Relaxed surfaces of BaSn3S4 (Pm)

Miller indices refer to the conventional cell with roughly a = 4.4 Å, b = 4.2 Å, c = 11.7 Å, beta = 90.5°. A slab's termination, or an adsorbate's site, needn't be the most stable one. Unless it was free, the lattice is the bulk crystal's, which may come from another functional.

A (110) slab (4 Ba, 16 S and 12 Sn atoms), relaxed in r2SCAN+rVV10 with the first 16 atoms held:
32
Lattice="6.0688 0 0 -0.2021 11.5045 0 0 0 26.2328" pbc="T T F"
S 1.838 8.51 10.921
S 4.993 6.12 10.993
Sn 5.32 8.592 11.331
Sn 2.427 5.511 11.41
Sn -0.003 3.106 11.922
Ba 3.025 11.378 12.049
S 0.196 0.573 12.064
S 3.437 3.043 12.291
S 5.153 8.462 13.942
S 2.239 6.072 14.014
Sn 5.742 5.462 14.431
Sn 2.566 8.543 14.352
Sn 3.312 3.058 14.943
S 3.511 0.525 15.085
Ba 0.271 11.33 15.07
S 0.683 2.994 15.312
S 1.765 6.149 8.127
Sn 5.299 5.967 8.307
Sn 2.194 8.582 8.309
S 4.771 8.577 8.383
Ba -0.049 11.445 8.906
S 3.163 0.673 9.006
Sn 2.825 3.108 9.299
S 0.252 3.042 9.376
Sn 5.537 8.394 16.788
S 2.017 8.61 16.86
S 5.551 5.932 17.041
Sn 3.109 4.98 17.319
Sn 0.483 2.837 18.023
Ba 3.313 11.315 18.139
S 0.498 0.327 18.175
S 4.003 2.883 18.393

A (11-1) slab (8 Ba, 32 S and 24 Sn atoms), relaxed in r2SCAN+rVV10 with the first 28 atoms held:
64
Lattice="12.1375 0 0 3.1129 11.8477 0 0 0 27.5339" pbc="T T F"
Sn 3.312 4.444 11.941
Sn 9.38 4.444 11.941
S 6.752 4.477 12.314
S 12.82 4.477 12.314
S 8.468 10.138 12.529
S 14.537 10.138 12.529
S 3.511 2.031 12.724
S 9.58 2.031 12.724
Ba 0.473 1.351 12.889
Ba 6.542 1.351 12.889
Sn 5.881 10.321 12.904
Sn 11.95 10.321 12.904
S 5.554 7.845 13.208
S 11.623 7.845 13.208
Sn 2.989 7.362 13.767
Sn 9.057 7.362 13.767
Sn 6.627 5.168 14.875
Sn 12.695 5.168 14.875
S 3.998 5.2 15.248
S 10.067 5.2 15.248
S 5.714 10.861 15.462
S 11.783 10.861 15.462
S 0.758 2.755 15.658
S 6.826 2.755 15.658
Ba 3.788 2.074 15.822
Ba 9.857 2.074 15.822
Sn 3.128 11.045 15.838
Sn 9.196 11.045 15.838
Sn 2.152 5.586 8.362
S 3.652 3.791 9.423
S 9.744 3.819 9.46
Sn 6.401 3.942 9.627
S 0.453 1.45 9.747
S 6.494 1.449 9.776
Sn 12.213 3.879 9.788
Ba 3.478 0.655 9.877
Ba 9.515 0.708 9.865
S 5.249 9.574 9.886
S 11.296 9.582 9.891
Sn 2.73 9.688 9.971
Sn 8.738 9.652 9.974
S 2.132 7.186 10.355
S 8.335 7.239 10.393
Sn 5.79 7.13 10.671
Sn 11.56 7.168 10.678
S 2.826 8.557 16.147
S 8.826 8.589 16.279
Sn 12.441 7.872 16.693
Sn 6.053 7.808 16.891
Sn 3.724 5.748 17.835
Sn 9.777 5.735 17.806
S 7.24 5.74 17.977
S 13.321 5.776 17.955
Sn 6.131 11.33 18.226
Sn 12.226 11.47 18.188
S 14.768 11.705 18.223
S 8.798 11.539 18.329
S 3.851 3.361 18.67
S 9.923 3.411 18.688
Ba 0.798 2.826 18.757
Ba 6.87 2.818 18.767
Sn 9.258 8.752 18.886
S 11.946 9.158 18.937
S 6.133 9.084 19.088

A (111) slab (4 Ba, 16 S and 12 Sn atoms), relaxed in r2SCAN+rVV10 with the first 11 atoms held:
32
Lattice="6.0688 0 0 2.5517 11.9413 0 0 0 27.919" pbc="T T F"
Sn 4.759 9.372 11.762
Ba 8.533 11.886 13.162
S 2.95 0.618 13.353
S 1.678 6.256 13.721
Sn 2.75 3.105 13.857
Sn 5.181 5.56 13.971
S 6.19 2.95 14.198
S 4.592 8.586 14.256
Sn 2.005 8.561 14.673
Ba 5.779 11.075 16.073
S 2.748 11.748 16.264
S 7.291 7.737 8.22
Sn 4.711 7.612 8.263
S 4.209 10.095 8.775
Sn 7.713 10.093 8.894
Ba 2.924 0.774 10.153
S 5.958 1.384 10.411
S 4.434 7.054 10.881
Sn 1.771 6.647 10.962
Sn 5.781 3.609 11.497
S 3.102 3.677 11.453
S 7.366 9.369 11.482
Sn 2.549 4.324 16.617
S 5.023 5.345 16.577
Sn 4.986 7.774 17.031
S 7.514 7.972 17.109
S 3.498 2.059 17.422
Sn 6.162 2.096 17.404
Ba 2.658 10.291 19.043
S 5.681 10.731 19.222
S 0.347 1.308 19.796
Sn 2.942 1.204 19.947
